Relaxed structures: P-6m2 NbN(10-10) on Fm-3m Au(100)

5 cells of NbN(10-10) on 5 of Au(100), with [2-42-3] along [01-3]; the film is strained by +1.2% and −1.4% in the plane and +0.1% along its normal. The learned potential PET-MAD placed the film on the substrate, for up to three pairs of terminations. DFT then relaxed up to 6 Å on each side of the interface, with the rest of the substrate held and the rest of the film rigid, and the same atoms of each slab alone.

The interface (30 Au, 25 N and 25 Nb atoms), relaxed in r2SCAN+rVV10:
80
Lattice="2.9074 5.8147 0 -5.8147 2.9074 0 0 0 38.4" pbc="T T F"
Au -1.451 1.448 7.519
Au -4.358 4.355 7.519
Au -1.451 4.355 7.519
Au 1.456 4.355 7.519
Au -1.451 7.262 7.519
Au -2.906 2.9 9.556
Au 0.001 2.9 9.556
Au -2.906 5.807 9.556
Au 0.001 5.807 9.556
Au -2.906 8.715 9.556
Au -1.447 1.457 11.624
Au -4.354 4.364 11.624
Au -1.447 4.364 11.624
Au 1.46 4.364 11.624
Au -1.447 7.271 11.624
Au -5.789 2.912 13.663
Au -2.897 2.892 13.662
Au 0.008 2.909 13.71
Au -2.902 5.832 13.662
Au -0.011 5.813 13.663
Au -1.517 1.42 15.698
Au -4.315 4.285 15.707
Au -1.483 4.432 15.706
Au 1.535 4.392 15.7
Au -1.446 7.266 15.928
Au 0.01 2.904 17.553
Au 0.006 0.114 17.831
Au -2.791 2.889 17.838
Au 0.012 5.693 17.83
Au -3.005 5.822 17.838
N -0.267 0.839 19.949
N -2.042 3.174 19.946
N 0.29 4.951 19.949
N -3.75 5.522 19.947
N -1.442 7.255 20.062
Nb 0.011 2.894 20.558
Nb -4.057 3.463 20.607
Nb -1.735 5.233 20.607
Nb 0.58 6.965 20.605
Nb -3.465 7.546 20.604
N -3.18 2.316 22.342
N -0.863 4.056 22.313
N -4.929 4.639 22.313
N 1.465 5.801 22.322
N -2.612 6.379 22.342
Nb -1.147 2.024 23.17
Nb 1.17 3.764 23.17
Nb -2.896 4.348 23.179
Nb -0.57 6.092 23.179
Nb -2.315 8.418 23.179
N -0.278 0.859 24.881
N -2.023 3.185 24.881
N 0.303 4.93 24.881
N -3.767 5.511 24.881
N -1.441 7.256 24.881
Nb 0.01 2.893 25.735
Nb -4.061 3.475 25.735
Nb -1.735 5.219 25.735
Nb 0.591 6.964 25.735
Nb -3.479 7.545 25.735
N -3.188 2.312 27.438
N -0.863 4.057 27.438
N -4.933 4.638 27.438
N 1.463 5.801 27.438
N -2.607 6.383 27.438
Nb -1.153 2.021 28.301
Nb 1.173 3.765 28.301
Nb -2.898 4.347 28.301
Nb -0.572 6.091 28.301
Nb -2.316 8.417 28.301
N -0.281 0.859 29.983
N -2.025 3.185 29.983
N 0.301 4.929 29.983
N -3.769 5.511 29.983
N -1.444 7.255 29.983
Nb 0.011 2.897 30.835
Nb -4.059 3.479 30.835
Nb -1.733 5.223 30.835
Nb 0.593 6.967 30.835
Nb -3.478 7.549 30.835

The strained slab of P-6m2 NbN(10-10) alone (25 N and 25 Nb atoms), relaxed in r2SCAN+rVV10:
50
Lattice="2.9074 5.8147 0 -5.8147 2.9074 0 0 0 24" pbc="T T F"
N -0.277 0.854 6.569
N -2.022 3.18 6.569
N 0.304 4.925 6.569
N -3.766 5.506 6.569
N -1.44 7.25 6.569
Nb 0.013 2.89 7.167
Nb -4.057 3.471 7.167
Nb -1.731 5.216 7.167
Nb 0.595 6.96 7.167
Nb -3.476 7.542 7.167
N -3.184 2.308 8.935
N -0.858 4.052 8.935
N -4.929 4.634 8.935
N 1.467 5.797 8.935
N -2.603 6.378 8.935
Nb -1.149 2.017 9.78
Nb 1.177 3.761 9.78
Nb -2.894 4.343 9.78
Nb -0.568 6.087 9.78
Nb -2.312 8.413 9.78
N -0.276 0.855 11.494
N -2.02 3.18 11.494
N 0.305 4.925 11.494
N -3.765 5.506 11.494
N -1.439 7.251 11.494
Nb 0.012 2.889 12.348
Nb -4.058 3.47 12.348
Nb -1.732 5.214 12.348
Nb 0.593 6.959 12.348
Nb -3.477 7.54 12.348
N -3.186 2.308 14.051
N -0.86 4.052 14.051
N -4.931 4.634 14.051
N 1.466 5.796 14.051
N -2.605 6.378 14.051
Nb -1.151 2.016 14.915
Nb 1.175 3.76 14.915
Nb -2.896 4.342 14.915
Nb -0.57 6.086 14.915
Nb -2.314 8.412 14.915
N -0.278 0.854 16.596
N -2.023 3.18 16.596
N 0.303 4.925 16.596
N -3.767 5.506 16.596
N -1.441 7.25 16.596
Nb 0.014 2.892 17.448
Nb -4.057 3.474 17.448
Nb -1.731 5.218 17.448
Nb 0.595 6.963 17.448
Nb -3.475 7.544 17.448
